Relaxed structures: GaN/In0.1875Al0.5Ga0.3125N on GaN(0001)

Each layer is strained to the substrate's lattice, and an alloy is one quasirandom cell.

A superlattice of the two layers (Al12Ga31In5N48), relaxed in r2SCAN:
96
Lattice="6.364 0 0 -3.182 5.5114 0 0 0 31.1924" pbc="T T T"
N -0.014 1.81 0.581
N 3.184 1.831 0.6
N -1.615 4.583 0.587
N 1.589 4.584 0.804
Ga 1.584 0.908 1.245
Ga 4.768 0.93 1.309
Ga -0.033 3.647 1.272
Ga 3.194 3.653 1.309
N 1.587 0.913 3.211
N -0.019 3.66 3.228
N 4.767 0.926 3.251
N 3.188 3.66 3.251
Ga 1.582 4.584 3.849
Ga 0 1.831 3.876
Ga 3.172 1.828 3.883
Ga -1.594 4.591 3.875
N 0 1.834 5.825
N 3.175 1.833 5.831
N -1.593 4.594 5.824
N 1.586 4.59 5.808
Ga 1.587 0.916 6.469
Ga 4.771 0.914 6.454
Ga -0.002 3.674 6.456
Ga 3.177 3.675 6.454
N 1.588 0.919 8.417
N 4.774 0.919 8.406
N -0.001 3.677 8.408
N 3.181 3.679 8.406
Ga -0.002 1.841 9.049
Ga 3.183 1.841 9.039
Ga -1.591 4.593 9.05
Ga 1.589 4.595 9.047
N 0 1.846 11.003
N 3.185 1.844 10.986
N -1.588 4.596 11.004
N 1.591 4.598 10.998
Ga 1.598 0.928 11.626
Ga 4.769 0.925 11.632
Ga 3.18 3.676 11.632
Ga 0.005 3.682 11.651
N 1.605 0.936 13.572
N 4.767 0.929 13.58
N 0.01 3.686 13.617
N 3.18 3.675 13.579
Ga 0.005 1.826 14.209
Ga 3.185 1.846 14.246
Ga -1.604 4.615 14.202
Ga 1.613 4.615 14.241
N -0.027 1.716 16.139
N -1.718 4.645 16.125
N 3.212 1.862 16.227
N 1.716 4.676 16.204
Ga 1.579 0.916 16.838
Al 4.786 0.94 16.815
In -0.018 3.679 16.842
Al 3.202 3.691 16.801
N 4.822 1.058 18.715
N 3.326 3.665 18.688
N 1.554 0.897 18.828
N -0.124 3.621 18.95
Ga 3.185 1.865 19.384
Al 0.005 1.846 19.452
Al -1.604 4.594 19.478
In 1.628 4.607 19.483
N 0.085 1.882 21.339
N 3.082 1.905 21.338
N -1.609 4.592 21.41
N 1.589 4.494 21.583
Ga 1.588 0.93 22.067
Ga -0.021 3.653 22.12
Ga 3.19 3.656 22.139
In 4.758 0.967 22.154
N 1.602 0.92 24.056
N 3.192 3.647 24.104
N -0.004 3.657 24.123
N 4.765 0.92 24.262
Al 0.02 1.814 24.7
Al 3.169 1.832 24.735
Al -1.603 4.599 24.656
Al 1.611 4.578 24.706
N -1.712 4.633 26.523
N -0.001 1.707 26.555
N 3.202 1.849 26.633
N 1.718 4.642 26.598
Al 4.794 0.921 27.193
Al 3.206 3.673 27.216
Ga 1.587 0.9 27.273
In -0.016 3.665 27.27
N 4.826 1.043 29.092
N 3.329 3.644 29.105
N 1.562 0.888 29.26
N -0.112 3.601 29.376
Ga 3.21 1.841 29.811
Al -0.01 1.819 29.867
Al -1.6 4.579 29.879
In 1.637 4.611 29.89
